Relaxed structures: amorphous Al75Hf25 oxide

A learned potential made each cell by melting and quenching, and DFT then relaxed it at 0 K.

A cell of the glass, with its volume free (Al28Hf9O60), relaxed in r2SCAN+rVV10:
97
Lattice="10.3679 0 0 0 10.3679 0 0 0 10.3679" pbc="T T T"
O 0.724 1.912 0.164
O 6.227 6.317 0.28
O 7.138 10.202 0.346
Hf 9.645 3.314 0.68
O 8.47 7.754 0.848
Al 8.707 9.535 0.773
O 2.45 9.927 0.812
O 1.866 6.758 0.926
O 5.661 1.65 1.097
Al 3.036 8.128 1.18
Al 3.592 3.477 1.266
O 9.844 5.171 1.738
O 5.026 4.345 1.774
Al 6.159 0.026 1.877
O 2.221 4.381 1.927
Al 5.612 6.034 1.89
O 8.086 3.564 2.236
O 9.477 10.173 2.23
O 3.381 2.098 2.296
Al 1.035 5.82 2.284
O 4.324 7.2 2.266
Al 2.98 0.302 2.388
Hf 6.317 2.916 2.54
O 10.281 2.664 2.656
O 7.038 9.015 2.716
O 4.59 9.931 2.665
O 2.487 8.791 2.848
Hf 8.355 7.463 2.888
O 6.977 6.098 2.991
Al 9.476 4.215 3.233
O 0.212 7.233 3.156
O 6.789 1.096 3.269
O 1.683 0.897 3.444
Hf 1.942 2.95 3.582
Al 4.099 8.337 3.674
Hf 10.061 0.807 3.829
O 0.81 4.811 3.9
Al 1.358 8.225 4.071
O 5.984 3.731 4.363
Hf 6.82 9.964 4.627
O 8.863 4.96 4.708
O 8.268 8.314 4.764
O 5.376 8.537 4.849
O 0.413 9.499 4.799
O 3.388 3.087 5.004
O 2.827 7.734 4.98
O 0.462 2.458 5.109
Al 7.17 4.79 5.231
O 8.572 0.607 5.299
Al 0.207 5.428 5.535
O 5.486 1.157 5.842
Al 5.293 2.904 5.811
Al 9.638 8.591 5.782
O 6.586 6.207 5.926
O 0.278 7.158 5.988
O 1.997 5.308 6.098
Al 2.815 3.846 6.472
O 6.963 3.569 6.563
Hf 5.821 7.744 6.736
O 6.907 9.558 6.738
Al 0.16 2.826 6.756
Hf 2.448 7.2 6.949
Al 8.39 0.432 7.115
O 9.936 4.517 7.065
O 4.372 3.695 7.242
O 4.299 9.277 7.321
O 9.477 9.396 7.328
Al 5.546 0.275 7.399
O 1.73 2.945 7.547
O 9.367 1.908 7.606
O 4.265 6.715 7.625
O 7.089 1.18 8.117
O 1.73 8.641 8.19
Hf 7.846 3.234 8.323
O 1.499 6.13 8.46
Al 10.188 5.439 8.635
O 6.621 7.408 8.597
Al 0.002 8.545 8.59
O 9.443 7.068 8.843
O 2.154 0.659 8.905
Al 3.469 9.739 8.866
Al 4.555 3.898 8.973
O 4.891 0.563 9.055
Al 1.866 2.396 9.218
O 6.085 3.221 9.311
O 8.565 4.865 9.434
Al 5.01 6.91 9.401
O 3.919 5.413 9.736
O 0.764 4.316 9.831
Al 7.841 6.729 9.796
Al 6.396 1.326 9.856
O 3.328 3.042 9.939
Al 2.138 5.573 9.984
O 3.956 8.257 9.983
O 10.081 9.611 9.98
O 8.263 2.255 10.159
Al 1.117 0.225 10.288
